Relaxed surfaces of Pd3Au4Pt5 (Pmmm)

Miller indices refer to the conventional cell with roughly a = 2.8 Å, b = 4.0 Å, c = 17.1 Å. A slab's termination, or an adsorbate's site, needn't be the most stable one. Unless it was free, the lattice is the bulk crystal's, which may come from another functional.

A (001) slab (4 Au, 3 Pd and 5 Pt atoms, net moment 1.5 μB), relaxed in r2SCAN with the first 6 atoms held:
12
Lattice="2.8284 0 0 0 3.9409 0 0 0 29.8676" pbc="T T F"
Au 0 0 5.924
Pd 1.414 1.97 7.295
Pt 0 0 8.737
Pt 1.414 1.97 10.09
Pt 0 0 11.484
Pt 1.414 1.97 12.878
Pt 0 0 14.237
Pd 1.414 1.97 15.634
Au 0 0 17.078
Au 1.414 1.97 18.585
Pd 0 0 20.07
Au 1.414 1.97 21.447

A (001) slab with O added as an adsorbate (16 Au, 1 O, 12 Pd and 20 Pt atoms), relaxed in r2SCAN with the first 24 atoms held:
49
Lattice="5.6567 3.9409 0 -5.6567 3.9409 0 0 0 29.8676" pbc="T T F"
Au -1.414 1.97 5.919
Au 1.414 1.97 5.919
Au -1.414 5.911 5.919
Au 1.414 5.911 5.919
Pd 0 0 7.296
Pd -2.828 3.941 7.296
Pd 0 3.941 7.296
Pd 2.828 3.941 7.296
Au -1.414 1.97 8.781
Au 1.414 1.97 8.781
Au -1.414 5.911 8.781
Au 1.414 5.911 8.781
Au 0 0 10.29
Au -2.828 3.941 10.29
Au 0 3.941 10.29
Au 2.828 3.941 10.29
Pd -1.414 1.97 11.729
Pd 1.414 1.97 11.729
Pd -1.414 5.911 11.729
Pd 1.414 5.911 11.729
Pt 0 0 13.121
Pt -2.828 3.941 13.121
Pt 0 3.941 13.121
Pt 2.828 3.941 13.121
Pt -1.417 1.971 14.473
Pt 1.414 1.969 14.491
Pt -1.411 5.912 14.473
Pt 1.414 5.91 14.474
Pt 0.002 0.011 15.875
Pt 0.001 3.925 15.879
Pt 2.828 3.925 15.879
Pt -2.83 3.952 15.875
Pt 1.414 5.897 17.233
Pt -1.414 1.978 17.254
Pt 1.414 1.962 17.331
Pt -1.414 5.919 17.254
Pt -2.824 3.935 18.612
Pt -0.009 3.96 18.609
Pt 2.837 3.96 18.609
Pt -0.004 7.876 18.612
Pd -1.382 2.001 20.043
Pd -1.446 5.942 20.043
Pd 1.414 5.937 20.002
Pd 1.414 1.941 20.113
Au 0.033 4.014 21.402
Au 2.796 4.014 21.402
Au -2.692 3.813 21.467
Au -0.136 7.754 21.467
O 1.414 1.161 22.047

A (001) slab with O added as an adsorbate (16 Au, 1 O, 12 Pd and 20 Pt atoms, net moment 5.6 μB), relaxed in r2SCAN with the first 24 atoms held:
49
Lattice="5.6567 3.9409 0 -5.6567 3.9409 0 0 0 29.8676" pbc="T T F"
Au 0 0 5.924
Au -2.828 3.941 5.924
Au 0 3.941 5.924
Au 2.828 3.941 5.924
Pd -1.414 1.97 7.295
Pd 1.414 1.97 7.295
Pd -1.414 5.911 7.295
Pd 1.414 5.911 7.295
Pt 0 0 8.737
Pt -2.828 3.941 8.737
Pt 0 3.941 8.737
Pt 2.828 3.941 8.737
Pt -1.414 1.97 10.09
Pt 1.414 1.97 10.09
Pt -1.414 5.911 10.09
Pt 1.414 5.911 10.09
Pt 0 0 11.484
Pt -2.828 3.941 11.484
Pt 0 3.941 11.484
Pt 2.828 3.941 11.484
Pt -1.414 1.97 12.878
Pt 1.414 1.97 12.878
Pt -1.414 5.911 12.878
Pt 1.414 5.911 12.878
Pt 0 0 14.242
Pt -2.827 3.941 14.235
Pt 0 3.945 14.236
Pt 2.827 3.941 14.235
Pd -1.415 1.967 15.631
Pd 1.415 1.967 15.631
Pd -1.414 5.919 15.637
Pd 1.414 5.919 15.637
Au 0 0.002 17.096
Au -2.825 3.945 17.073
Au 0 3.937 17.061
Au 2.825 3.945 17.073
Au -1.415 1.964 18.577
Au 1.415 1.964 18.577
Au -1.41 5.926 18.585
Au 1.41 5.926 18.585
Pd -2.858 3.953 20.047
Pd 0 3.95 19.984
Pd 2.858 3.953 20.047
Pd 0 0.035 20.19
Au -1.392 2.061 21.444
Au 1.392 2.061 21.444
Au -1.544 5.763 21.482
Au 1.544 5.763 21.482
O 0 7.021 22.1

A (001) slab with O2H added as an adsorbate (16 Au, 1 H, 2 O, 12 Pd and 20 Pt atoms), relaxed in r2SCAN with the first 24 atoms held:
51
Lattice="5.6567 3.9409 0 -5.6567 3.9409 0 0 0 29.8676" pbc="T T F"
Au -1.414 1.97 5.919
Au 1.414 1.97 5.919
Au -1.414 5.911 5.919
Au 1.414 5.911 5.919
Pd 0 0 7.296
Pd -2.828 3.941 7.296
Pd 0 3.941 7.296
Pd 2.828 3.941 7.296
Au -1.414 1.97 8.781
Au 1.414 1.97 8.781
Au -1.414 5.911 8.781
Au 1.414 5.911 8.781
Au 0 0 10.29
Au -2.828 3.941 10.29
Au 0 3.941 10.29
Au 2.828 3.941 10.29
Pd -1.414 1.97 11.729
Pd 1.414 1.97 11.729
Pd -1.414 5.911 11.729
Pd 1.414 5.911 11.729
Pt 0 0 13.121
Pt -2.828 3.941 13.121
Pt 0 3.941 13.121
Pt 2.828 3.941 13.121
Pt -1.406 1.964 14.479
Pt 1.409 1.964 14.479
Pt -1.41 5.914 14.48
Pt 1.413 5.915 14.48
Pt -2.823 3.939 15.87
Pt 0.003 3.943 15.887
Pt 2.83 3.939 15.869
Pt 0.003 7.872 15.909
Pt 1.415 1.961 17.25
Pt -1.402 1.961 17.252
Pt -1.404 5.913 17.271
Pt 1.416 5.914 17.271
Pt -2.821 3.939 18.601
Pt 0.009 3.945 18.628
Pt 2.84 3.938 18.599
Pt 0.008 7.87 18.704
Pd -1.426 1.99 20.013
Pd 1.451 1.988 20.006
Pd -1.385 5.899 20.076
Pd 1.417 5.895 20.072
Au 0.019 0.07 21.424
Au -2.805 3.941 21.402
Au 2.84 3.937 21.397
Au 0.02 3.896 21.453
O 0.159 0.699 23.392
O -0.106 2.099 23.499
H -1.059 2.113 23.682

A (001) slab with O2H added as an adsorbate (16 Au, 1 H, 2 O, 12 Pd and 20 Pt atoms), relaxed in r2SCAN with the first 24 atoms held:
51
Lattice="5.6567 3.9409 0 -5.6567 3.9409 0 0 0 29.8676" pbc="T T F"
Au -1.414 1.97 5.919
Au 1.414 1.97 5.919
Au -1.414 5.911 5.919
Au 1.414 5.911 5.919
Pd 0 0 7.296
Pd -2.828 3.941 7.296
Pd 0 3.941 7.296
Pd 2.828 3.941 7.296
Au -1.414 1.97 8.781
Au 1.414 1.97 8.781
Au -1.414 5.911 8.781
Au 1.414 5.911 8.781
Au 0 0 10.29
Au -2.828 3.941 10.29
Au 0 3.941 10.29
Au 2.828 3.941 10.29
Pd -1.414 1.97 11.729
Pd 1.414 1.97 11.729
Pd -1.414 5.911 11.729
Pd 1.414 5.911 11.729
Pt 0 0 13.121
Pt -2.828 3.941 13.121
Pt 0 3.941 13.121
Pt 2.828 3.941 13.121
Pt -1.413 1.972 14.481
Pt 1.414 1.963 14.479
Pt -1.415 5.913 14.481
Pt 1.414 5.92 14.476
Pt -2.826 3.939 15.896
Pt -0.001 3.943 15.872
Pt 2.829 3.943 15.873
Pt 5.654 3.939 15.897
Pt -1.413 1.967 17.269
Pt 1.414 1.961 17.251
Pt -1.416 5.907 17.269
Pt 1.414 5.916 17.252
Pt -0.001 3.934 18.605
Pt 2.826 3.934 18.605
Pt -2.818 3.932 18.661
Pt 5.644 3.932 18.659
Pd 1.408 1.98 20.017
Pd 1.409 5.894 20.02
Pd -1.419 1.954 20.053
Pd -1.42 5.895 20.054
Au 0.009 3.931 21.418
Au 2.805 3.931 21.419
Au -2.81 3.958 21.44
Au 5.615 3.956 21.447
O -4.226 3.711 23.111
H 1.331 5.745 23.071
O 1.467 6.398 23.786

A (001) slab with O2H added as an adsorbate (16 Au, 1 H, 2 O, 12 Pd and 20 Pt atoms), relaxed in r2SCAN with the first 24 atoms held:
51
Lattice="5.6567 3.9409 0 -5.6567 3.9409 0 0 0 29.8676" pbc="T T F"
Au 0 0 5.924
Au -2.828 3.941 5.924
Au 0 3.941 5.924
Au 2.828 3.941 5.924
Pd -1.414 1.97 7.295
Pd 1.414 1.97 7.295
Pd -1.414 5.911 7.295
Pd 1.414 5.911 7.295
Pt 0 0 8.737
Pt -2.828 3.941 8.737
Pt 0 3.941 8.737
Pt 2.828 3.941 8.737
Pt -1.414 1.97 10.09
Pt 1.414 1.97 10.09
Pt -1.414 5.911 10.09
Pt 1.414 5.911 10.09
Pt 0 0 11.484
Pt -2.828 3.941 11.484
Pt 0 3.941 11.484
Pt 2.828 3.941 11.484
Pt -1.414 1.97 12.878
Pt 1.414 1.97 12.878
Pt -1.414 5.911 12.878
Pt 1.414 5.911 12.878
Pt -0.001 0.001 14.234
Pt -2.829 3.942 14.234
Pt 0.001 3.94 14.234
Pt 2.826 3.94 14.234
Pd -1.416 1.971 15.629
Pd 1.413 1.969 15.641
Pd -1.414 5.912 15.63
Pd 1.413 5.911 15.634
Au 0.002 0.004 17.07
Au -2.832 3.944 17.07
Au 0.004 3.935 17.07
Au 2.821 3.936 17.069
Au -1.415 1.965 18.557
Au 1.412 1.961 18.626
Au -1.416 5.91 18.557
Au 1.411 5.925 18.583
Pd -0.013 3.947 20.016
Pd 2.834 3.942 20.012
Pd -2.84 3.936 20.062
Pd -5.64 3.95 20.072
Au -1.427 1.968 21.407
Au -1.404 5.91 21.403
Au 1.407 1.946 21.503
Au 1.416 5.909 21.456
O 1.689 2.897 23.344
O 1.254 4.254 23.389
H 0.3 4.166 23.548
